Relaxed structures: Ge/Si0.84375Ge0.15625 on Ge(110)

Each layer is strained to the substrate's lattice, and an alloy is one quasirandom cell.

A superlattice of the two layers (Ge74Si54), relaxed in r2SCAN:
128
Lattice="7.9903 0 0 0 11.3 0 0 0 31.2199" pbc="T T T"
Ge 0 0.014 0.961
Ge 1.995 4.231 0.968
Ge 5.995 4.23 0.965
Ge 0.001 5.671 0.962
Ge 3.994 5.662 0.963
Ge 1.994 9.864 0.955
Ge 5.997 9.864 0.968
Ge 3.995 11.293 0.983
Ge 0 1.404 2.983
Ge 3.996 1.404 2.987
Ge 1.997 2.826 2.979
Ge 5.994 2.828 2.979
Ge 0 7.059 2.983
Ge 3.996 7.059 2.98
Ge 1.996 8.478 2.981
Ge 5.994 8.479 2.99
Ge 0 0.001 4.989
Ge 3.996 0.001 4.992
Ge 1.998 4.234 4.984
Ge 5.993 4.234 4.984
Ge 0 5.65 4.985
Ge 3.995 5.651 4.984
Ge 1.998 9.885 4.986
Ge 5.993 9.885 4.992
Ge 0 1.411 6.99
Ge 3.995 1.411 6.991
Ge 1.998 2.826 6.988
Ge 5.993 2.826 6.987
Ge 0 7.059 6.989
Ge 3.995 7.06 6.988
Ge 1.998 8.475 6.989
Ge 5.993 8.475 6.99
Ge 0 0.001 8.991
Ge 3.995 0 8.992
Ge 1.998 4.235 8.991
Ge 5.993 4.236 8.988
Ge 0.001 5.65 8.991
Ge 3.995 5.65 8.991
Ge 1.998 9.885 8.992
Ge 5.993 9.886 8.989
Ge 0 1.41 10.992
Ge 3.995 1.41 10.993
Ge 1.998 2.826 10.994
Ge 5.993 2.827 10.989
Ge 0 7.059 10.994
Ge 3.995 7.059 10.994
Ge 1.998 8.475 10.995
Ge 5.993 8.475 10.987
Ge 0.001 0.002 12.995
Ge 3.994 0.002 12.997
Ge 1.998 4.232 12.999
Ge 5.993 4.231 12.993
Ge 0.002 5.652 13
Ge 3.994 5.653 13
Ge 1.998 9.884 12.998
Ge 5.993 9.881 12.987
Ge 0.008 1.395 15.012
Ge 3.988 1.396 15.014
Ge 1.998 2.845 15.019
Ge 5.993 2.82 14.997
Ge 0.008 7.048 15.018
Ge 3.987 7.05 15.017
Ge 1.997 8.501 15.023
Ge 5.993 8.475 14.991
Si 2 4.272 16.967
Ge 5.991 4.273 16.971
Si 0.03 5.638 16.972
Si 3.966 5.637 16.966
Si 1.999 9.921 16.979
Ge 5.993 9.922 16.967
Si 0.028 11.295 16.97
Si 3.968 11.29 16.972
Si 3.982 1.437 18.847
Si 0.011 1.461 18.826
Si 2 2.828 18.849
Si 5.991 8.403 18.836
Si 5.989 2.792 18.873
Si 0.011 7.074 18.852
Si 3.985 7.066 18.85
Si 2 8.453 18.85
Si 1.993 4.262 20.747
Si 5.997 4.255 20.746
Si 0.004 5.636 20.745
Si 2.021 9.877 20.744
Ge 5.967 9.873 20.738
Ge 0.031 11.299 20.744
Si 3.964 11.28 20.718
Si 3.992 5.629 20.75
Ge 3.983 1.436 22.644
Si 6.016 2.818 22.631
Si 0.01 7.073 22.646
Si 2.002 8.462 22.65
Si 0.011 1.456 22.669
Si 1.974 2.851 22.654
Si 3.986 7.066 22.651
Si 5.989 8.415 22.654
Si 0.027 0.011 24.553
Si 1.996 4.267 24.557
Ge 5.993 4.266 24.56
Si 0.029 5.659 24.556
Si 3.965 5.651 24.552
Si 1.995 9.9 24.555
Ge 5.996 9.899 24.558
Si 3.969 11.286 24.575
Si 0.011 1.454 26.435
Si 3.983 1.43 26.456
Si 1.999 2.827 26.45
Si 5.99 2.794 26.479
Si 0.01 7.075 26.457
Si 3.985 7.066 26.453
Si 5.992 8.41 26.455
Si 1.999 8.457 26.452
Si 1.993 4.263 28.347
Si 0.002 5.633 28.345
Si 2.021 9.878 28.349
Si 3.965 11.277 28.328
Si 5.997 4.259 28.352
Si 3.993 5.626 28.35
Ge 5.967 9.878 28.36
Ge 0.03 11.297 28.356
Ge 3.989 1.452 30.232
Si 1.973 2.831 30.235
Si 6.015 2.822 30.233
Si 0.003 7.084 30.227
Si 3.993 7.076 30.234
Si 2.003 8.434 30.228
Si 0.003 1.472 30.26
Si 5.989 8.411 30.264
